Relaxed crystal structures

Sr5Si2N6 (P212121), relaxed in r2SCAN:
{"group": "P2_12_12_1", "cell": {"a": 5.908, "b": 9.726, "c": 14.807}, "sites": [["Sr", "4a", 0.0667, 0.0263, 0.0967], ["Sr", "4a", 0.0762, 0.2997, 0.9366], ["Sr", "4a", 0.1029, 0.6436, 0.0096], ["Sr", "4a", 0.1693, 0.9648, 0.818], ["Sr", "4a", 0.1766, 0.7423, 0.2303], ["Si", "4a", 0.1968, 0.3781, 0.1464], ["Si", "4a", 0.184, 0.6383, 0.8088], ["N", "4a", 0.0593, 0.0718, 0.6414], ["N", "4a", 0.0529, 0.8046, 0.3932], ["N", "4a", 0.1368, 0.4811, 0.2461], ["N", "4a", 0.1477, 0.2723, 0.3859], ["N", "4a", 0.1413, 0.5507, 0.5601], ["N", "4a", 0.1234, 0.7379, 0.7117]]}

Ra5Si2N6 (P212121), relaxed in r2SCAN:
{"group": "P2_12_12_1", "cell": {"a": 6.311, "b": 10.782, "c": 15.638}, "sites": [["Ra", "4a", 0.0713, 0.0295, 0.1013], ["Ra", "4a", 0.0722, 0.2906, 0.9339], ["Ra", "4a", 0.0782, 0.6299, 0.0068], ["Ra", "4a", 0.1507, 0.9602, 0.8197], ["Ra", "4a", 0.1679, 0.7426, 0.23], ["Si", "4a", 0.1843, 0.3821, 0.1469], ["Si", "4a", 0.1947, 0.6316, 0.8026], ["N", "4a", 0.0444, 0.0726, 0.6565], ["N", "4a", 0.059, 0.8268, 0.392], ["N", "4a", 0.1482, 0.4797, 0.241], ["N", "4a", 0.1512, 0.3015, 0.3845], ["N", "4a", 0.1565, 0.56, 0.5639], ["N", "4a", 0.1717, 0.7317, 0.7115]]}

Ba5Ge2N6 (P212121), relaxed in r2SCAN:
{"group": "P2_12_12_1", "cell": {"a": 6.28, "b": 10.475, "c": 15.691}, "sites": [["Ba", "4a", 0.0694, 0.0275, 0.0984], ["Ba", "4a", 0.0748, 0.2955, 0.9343], ["Ba", "4a", 0.0914, 0.6376, 0.0098], ["Ba", "4a", 0.1549, 0.9633, 0.819], ["Ba", "4a", 0.1618, 0.7445, 0.2316], ["Ge", "4a", 0.1897, 0.3826, 0.1431], ["Ge", "4a", 0.1814, 0.6375, 0.8088], ["N", "4a", 0.072, 0.0766, 0.6447], ["N", "4a", 0.0711, 0.8217, 0.396], ["N", "4a", 0.1482, 0.4866, 0.2451], ["N", "4a", 0.1478, 0.2799, 0.3894], ["N", "4a", 0.1374, 0.5535, 0.5564], ["N", "4a", 0.1473, 0.7422, 0.7101]]}

Sr5Ge2N6 (P212121), relaxed in r2SCAN:
{"group": "P2_12_12_1", "cell": {"a": 6.032, "b": 9.781, "c": 15.226}, "sites": [["Sr", "4a", 0.0622, 0.0246, 0.0952], ["Sr", "4a", 0.0736, 0.3002, 0.9363], ["Sr", "4a", 0.1097, 0.65, 0.0094], ["Sr", "4a", 0.1713, 0.9635, 0.819], ["Sr", "4a", 0.1713, 0.7447, 0.2315], ["Ge", "4a", 0.1965, 0.3804, 0.1436], ["Ge", "4a", 0.1766, 0.6362, 0.8129], ["N", "4a", 0.072, 0.0668, 0.632], ["N", "4a", 0.0586, 0.7954, 0.3956], ["N", "4a", 0.1226, 0.4854, 0.2483], ["N", "4a", 0.1444, 0.2614, 0.3878], ["N", "4a", 0.1331, 0.542, 0.5557], ["N", "4a", 0.0979, 0.7356, 0.7117]]}
